Relaxed structures: Pnma Ca2Ge(011) on F-43m TiPtSn(110)

1 cell of Ca2Ge(011) on 3 of TiPtSn(110), with [100] along [1-1-2]; the film is strained by +4.8% and −0.6% in the plane and −1.3% along its normal. The learned potential PET-MAD placed the film on the substrate, for up to three pairs of terminations. DFT then relaxed up to 6 Å on each side of the interface, with the rest of the substrate held and the rest of the film rigid, and the same atoms of each slab alone.

The interface (48 Ca, 24 Ge, 33 Pt, 33 Sn and 33 Ti atoms), relaxed in r2SCAN+rVV10:
171
Lattice="4.3688 6.1785 0 -8.7377 6.1785 0 0 0 61.44" pbc="T T F"
Sn 0.004 2.91 6.962
Sn -4.365 9.088 6.962
Sn 0.004 9.088 6.962
Pt -2.181 4.555 7.32
Pt 2.187 4.555 7.32
Ti -4.365 6.031 7.318
Ti 0.003 6.031 7.318
Pt -2.181 10.733 7.32
Ti -4.365 12.209 7.318
Ti -2.183 3.078 9.316
Ti -6.552 9.257 9.316
Ti -2.183 9.257 9.316
Pt -0.001 1.533 9.358
Sn -6.553 6.202 9.393
Sn -2.184 6.202 9.393
Sn 2.184 6.202 9.393
Pt -4.37 7.712 9.358
Pt -0.001 7.712 9.358
Sn 0 3.086 11.529
Pt -2.186 4.632 11.536
Pt 2.183 4.632 11.536
Sn -4.369 9.265 11.529
Sn 0 9.265 11.529
Pt -2.186 10.81 11.536
Ti -4.368 6.177 11.55
Ti 0.001 6.177 11.55
Ti -4.368 12.355 11.55
Pt 0 1.545 13.71
Ti -2.184 3.089 13.71
Ti 2.184 3.089 13.71
Sn -6.553 6.178 13.71
Sn -2.184 6.178 13.71
Sn 2.184 6.179 13.71
Pt -4.369 7.723 13.71
Pt 0 7.723 13.71
Ti -2.184 9.268 13.71
Ti 0 0 15.895
Sn -4.369 3.089 15.895
Sn 0 3.089 15.895
Pt -6.553 4.634 15.895
Pt -2.184 4.634 15.895
Pt 2.184 4.634 15.895
Ti -4.369 6.178 15.895
Ti 0 6.178 15.895
Sn -4.369 9.268 15.895
Pt 0 1.545 18.079
Ti -2.184 3.089 18.079
Ti 2.184 3.089 18.079
Sn -6.553 6.178 18.079
Sn -2.184 6.178 18.079
Sn 2.184 6.179 18.079
Pt -4.369 7.723 18.079
Pt 0 7.723 18.079
Ti -2.184 9.268 18.079
Ti 0 0 20.263
Sn -4.369 3.089 20.263
Sn 0 3.089 20.263
Pt -6.553 4.634 20.263
Pt -2.184 4.634 20.263
Pt 2.184 4.634 20.263
Ti -4.369 6.178 20.263
Ti 0 6.178 20.263
Sn -4.369 9.268 20.263
Pt 0 1.545 22.448
Ti -2.184 3.089 22.448
Ti 2.184 3.089 22.448
Sn -6.553 6.178 22.448
Sn -2.184 6.178 22.448
Sn 2.184 6.179 22.448
Pt -4.369 7.723 22.448
Pt 0 7.723 22.448
Ti -2.184 9.268 22.448
Sn -4.366 3.123 24.592
Sn -0.008 3.101 24.611
Pt 2.186 4.608 24.626
Pt -2.187 4.662 24.64
Ti 0 6.174 24.614
Pt -2.185 10.808 24.62
Ti -4.37 12.323 24.599
Ti -4.371 6.2 24.655
Sn -4.367 9.248 24.666
Pt -0.014 1.48 26.702
Pt 0.019 7.728 26.715
Ti -2.192 3.104 26.771
Sn 2.186 6.144 26.789
Sn -6.537 6.206 26.775
Sn -2.199 6.207 26.83
Ti -2.158 9.264 26.817
Ti 2.152 3.063 26.859
Pt -4.371 7.756 26.914
Ti 0.064 6.154 28.787
Sn -0.18 2.972 28.893
Pt -6.531 4.695 28.904
Ti -4.449 12.187 28.894
Sn -4.244 3.098 28.985
Pt 2.104 4.617 29.086
Pt -2.132 4.811 29.117
Ti -4.364 6.113 29.074
Sn -4.345 9.251 29.208
Ca -6.975 7.732 30.573
Ca -1.611 7.632 30.759
Ca 2.131 7.716 30.979
Ge 0.244 5.083 31.13
Ge -4.347 7.561 31.608
Ca -2.249 10.73 31.652
Ca -2.753 5.035 32.239
Ca -5.842 10.207 32.327
Ge 0.03 0.296 32.715
Ge -0.127 9.068 32.916
Ca -5.988 6.631 34.139
Ca 0.654 6.59 34.122
Ca -0.428 2.75 34.48
Ca -2.658 8.606 34.501
Ca -4.668 11.624 35.536
Ca -3.798 3.673 35.599
Ge -1.869 5.96 35.761
Ge -6.231 9.062 35.763
Ge -2.052 1.451 36.86
Ge -6.41 4.553 36.861
Ca 0.739 4.998 37.064
Ca -4.463 6.917 37.061
Ca 0.856 1.55 38.123
Ca -1.164 7.943 38.125
Ca -2.353 4.163 38.694
Ca -4.697 10.121 38.695
Ca -5.769 4.973 39.757
Ca 2.138 6.895 39.756
Ge 0.556 4.262 39.957
Ge -3.818 7.338 39.955
Ge -4.002 2.829 41.055
Ge -8.36 5.932 41.056
Ca -1.211 6.376 41.259
Ca -6.413 8.296 41.255
Ca -1.094 2.928 42.318
Ca -3.113 9.321 42.32
Ca 2.091 5.322 42.89
Ca -4.303 5.542 42.889
Ca -7.719 6.352 43.951
Ca 0.188 8.274 43.951
Ge -1.393 5.641 44.152
Ge -5.768 8.717 44.15
Ge -5.951 4.208 45.249
Ge -1.572 1.132 45.251
Ca 0.375 3.496 45.45
Ca -3.161 7.755 45.454
Ca -3.044 4.307 46.513
Ca -5.063 10.7 46.515
Ca 0.141 6.7 47.084
Ca -6.252 6.921 47.083
Ca -0.931 1.552 48.146
Ca -1.761 9.652 48.145
Ge 1.02 3.917 48.345
Ge -3.343 7.019 48.347
Ge -3.522 2.511 49.445
Ge -7.901 5.587 49.444
Ca -1.575 4.874 49.645
Ca -5.11 9.134 49.648
Ca -5.058 5.688 50.76
Ca 1.697 5.969 50.758
Ca 0.539 1.877 51.217
Ca -1.585 8.145 51.211
Ca -2.605 3.173 52.433
Ca -3.854 10.674 52.437
Ge -0.901 5.573 52.545
Ge -5.548 8.268 52.55
Ge -5.375 4.025 53.59
Ge 3.154 6.827 53.585
Ca 1.517 4.276 53.845
Ca -3.515 6.418 53.841
Ca -7.036 6.597 54.559
Ca 0.181 7.529 54.551

The strained slab of Pnma Ca2Ge(011) alone (48 Ca and 24 Ge atoms), relaxed in r2SCAN+rVV10:
72
Lattice="4.3688 6.1785 0 -8.7377 6.1785 0 0 0 38.4" pbc="T T F"
Ca -1.284 7.08 7.283
Ca -7.158 8.037 7.281
Ca -1.96 2.015 7.954
Ca -2.607 10.366 7.954
Ge -0.066 4.407 8.251
Ge -4.233 7.782 8.252
Ge 0.081 0.182 9.245
Ge -0.201 9.052 9.245
Ca 2.778 3.937 9.382
Ca -2.841 5.258 9.384
Ca -5.988 6.542 10.583
Ca 0.52 6.475 10.584
Ca -0.4 2.75 11.045
Ca -2.781 8.65 11.046
Ca -3.881 3.528 12.167
Ca -4.675 11.671 12.165
Ge -1.927 5.933 12.354
Ge -6.29 9.035 12.356
Ge 2.258 7.602 13.453
Ge -2.1 10.705 13.454
Ca 0.68 4.971 13.657
Ca -4.522 6.89 13.654
Ca 0.797 1.523 14.716
Ca -1.222 7.916 14.718
Ca -2.412 4.136 15.287
Ca -4.756 10.095 15.288
Ca -5.828 4.946 16.35
Ca 2.079 6.868 16.349
Ge -3.877 7.311 16.549
Ge 0.498 4.235 16.55
Ge 0.308 8.981 17.648
Ge -4.05 12.084 17.649
Ca -6.472 8.268 17.849
Ca -1.27 6.349 17.852
Ca -1.153 2.901 18.911
Ca -3.172 9.294 18.913
Ca 2.032 5.295 19.483
Ca -4.361 5.515 19.482
Ca -7.778 6.325 20.544
Ca 0.13 8.247 20.544
Ge -1.452 5.614 20.745
Ge -5.827 8.69 20.743
Ge 2.738 7.284 21.844
Ge -1.641 10.359 21.842
Ca 0.316 3.469 22.043
Ca -3.219 7.728 22.047
Ca -3.103 4.28 23.106
Ca -5.122 10.673 23.108
Ca 0.083 6.673 23.678
Ca -6.311 6.894 23.676
Ca -0.99 1.525 24.739
Ca -1.82 9.625 24.738
Ge 0.961 3.89 24.938
Ge -3.402 6.992 24.94
Ge 0.788 8.662 26.038
Ge -3.591 11.738 26.037
Ca -1.634 4.847 26.238
Ca -5.169 9.107 26.241
Ca -5.117 5.661 27.353
Ca 1.638 5.942 27.351
Ca 0.48 1.85 27.811
Ca -1.644 8.118 27.804
Ca -2.664 3.146 29.026
Ca -3.912 10.647 29.03
Ge -0.96 5.546 29.138
Ge -5.607 8.241 29.143
Ge -5.434 3.998 30.183
Ge 3.095 6.8 30.178
Ca 1.458 4.249 30.438
Ca -3.574 6.391 30.434
Ca 0.122 7.502 31.144
Ca -7.095 6.57 31.152
